Relaxed structures: Fm-3m ScSe(100) on Pm-3m NbRh3(100)

1 cell of ScSe(100) on 1 of NbRh3(100), with [01-1] along [010]; the film is strained by +0.1% and +0.1% in the plane and +0.2% along its normal. The learned potential PET-MAD placed the film on the substrate, for up to three pairs of terminations. DFT then relaxed up to 6 Å on each side of the interface, with the rest of the substrate held and the rest of the film rigid, and the same atoms of each slab alone.

The interface (3 Nb, 9 Rh, 5 Sc and 5 Se atoms), relaxed in r2SCAN+rVV10:
22
Lattice="3.8597 0 0 0 3.8597 0 0 0 38.4" pbc="T T F"
Rh 0.002 1.93 7.588
Rh 1.933 3.857 7.588
Nb 0 3.859 9.344
Rh 1.93 1.929 9.385
Rh 0.001 1.929 11.321
Rh 1.929 3.859 11.321
Nb 0 0 13.22
Rh 1.93 1.929 13.233
Rh 1.929 0 15.181
Rh 3.859 1.93 15.181
Rh 1.929 1.93 17.001
Nb 0 0.001 17.098
Sc 1.929 1.933 19.396
Se 0 0.003 19.903
Se 1.93 1.934 22.464
Sc 0 0.004 22.625
Se 0.001 0.004 25.258
Sc 1.93 1.934 25.258
Se 1.928 1.925 27.907
Sc 0 3.854 28.046
Sc 1.929 1.924 30.474
Se 3.858 3.854 30.828

The strained slab of Fm-3m ScSe(100) alone (5 Sc and 5 Se atoms), relaxed in r2SCAN+rVV10:
10
Lattice="3.8597 0 0 0 3.8597 0 0 0 25.6" pbc="T T F"
Se 0.001 0.002 7.181
Sc 1.93 1.931 7.608
Sc 0.001 0.004 9.985
Se 1.931 1.934 10.161
Se 0.003 0.012 12.805
Sc 1.933 1.941 12.805
Se 1.93 1.932 15.454
Sc 0.002 0.001 15.593
Sc 1.931 1.931 18.021
Se 0.001 0.001 18.375

The interface (3 Nb, 9 Rh, 5 Sc and 5 Se atoms), relaxed in r2SCAN+rVV10:
22
Lattice="3.8597 0 0 0 3.8597 0 0 0 35.84" pbc="T T F"
Rh 1.93 1.93 6.574
Nb 0.002 3.859 6.621
Rh 1.928 0 8.434
Rh 3.859 1.928 8.433
Nb 3.859 0.001 10.421
Rh 1.93 1.93 10.383
Rh 1.929 0 12.29
Rh 0 1.93 12.289
Rh 1.929 1.93 14.216
Nb 0.011 0.001 14.31
Rh 1.949 0.001 16.131
Rh 0.01 1.931 16.125
Sc 1.824 1.927 18.205
Se 3.747 3.856 18.25
Sc 3.741 3.856 20.929
Se 1.812 1.926 20.965
Sc 1.815 1.927 23.675
Se 3.745 3.857 23.675
Se 1.812 1.918 26.324
Sc 3.744 3.847 26.463
Sc 1.813 1.918 28.891
Se 3.743 3.847 29.245
